Relaxed crystal structures

AlSiP3 (Pnma), relaxed in r2SCAN+rVV10:
{"group": "Pnma", "cell": {"a": 6.07, "b": 9.952, "c": 6.094}, "sites": [["Al", "4a", 0, 0, 0], ["Si", "4c", 0.3471, 0.25, 0.9361], ["P", "4c", 0.9749, 0.25, 0.9061], ["P", "8d", 0.385, 0.0493, 0.11]]}

MgZnTe3 (Pnma), relaxed in r2SCAN+rVV10:
{"group": "Pnma", "cell": {"a": 6.965, "b": 11.589, "c": 7.111}, "sites": [["Mg", "4a", 0, 0, 0], ["Zn", "4c", 0.0238, 0.25, 0.4231], ["Te", "4c", 0.3998, 0.25, 0.4235], ["Te", "8d", 0.1128, 0.5689, 0.3874]]}

NaGaTe3 (Pnma), relaxed in r2SCAN+rVV10:
{"group": "Pnma", "cell": {"a": 7.166, "b": 11.91, "c": 7.591}, "sites": [["Na", "4a", 0, 0, 0], ["Ga", "4c", 0.0184, 0.25, 0.4086], ["Te", "4c", 0.3863, 0.25, 0.4115], ["Te", "8d", 0.097, 0.5776, 0.4008]]}

AgAlTe3 (Pnma), relaxed in r2SCAN:
{"group": "Pnma", "cell": {"a": 6.881, "b": 11.793, "c": 7.564}, "sites": [["Ag", "4a", 0, 0, 0], ["Al", "4c", -0.0014, 0.25, 0.4079], ["Te", "4c", 0.3805, 0.25, 0.4186], ["Te", "8d", 0.118, 0.5717, 0.4027]]}

CuPdSe2Cl (Pnma), relaxed in r2SCAN+rVV10:
{"group": "Pnma", "cell": {"a": 5.95, "b": 11.534, "c": 5.783}, "sites": [["Pd", "4a", 0, 0, 0], ["Cu", "4c", -0.0289, 0.25, 0.4709], ["Cl", "4c", 0.3527, 0.25, 0.4119], ["Se", "8d", 0.1221, 0.5638, 0.387]]}

CuPdTe2I (Pnma), relaxed in r2SCAN:
{"group": "Pnma", "cell": {"a": 6.528, "b": 12.621, "c": 6.341}, "sites": [["Pd", "4a", 0, 0, 0], ["Cu", "4c", 0.9662, 0.25, 0.4843], ["I", "4c", 0.3582, 0.25, 0.4152], ["Te", "8d", 0.1323, 0.5643, 0.3766]]}

NaAlTe3 (Pnma), relaxed in r2SCAN+rVV10:
{"group": "Pnma", "cell": {"a": 7.177, "b": 11.884, "c": 7.623}, "sites": [["Na", "4a", 0, 0, 0], ["Al", "4c", 0.0184, 0.25, 0.4094], ["Te", "4c", 0.3853, 0.25, 0.409], ["Te", "8d", 0.096, 0.5777, 0.3995]]}

LaScTe3 (Pnma), relaxed in r2SCAN:
{"group": "Pnma", "cell": {"a": 8.14, "b": 10.801, "c": 7.307}, "sites": [["La", "4c", 0.1141, 0.25, 0.4517], ["Sc", "4a", 0, 0, 0], ["Te", "4c", 0.4692, 0.25, 0.6364], ["Te", "8d", 0.1814, 0.5613, 0.6681]]}

BaZrTe3 (Pnma), relaxed in r2SCAN+rVV10:
{"group": "Pnma", "cell": {"a": 8.144, "b": 11.169, "c": 7.574}, "sites": [["Ba", "4c", 0.0954, 0.25, 0.4629], ["Zr", "4a", 0, 0, 0], ["Te", "4c", 0.498, 0.25, 0.5916], ["Te", "8d", 0.1903, 0.5427, 0.6822]]}
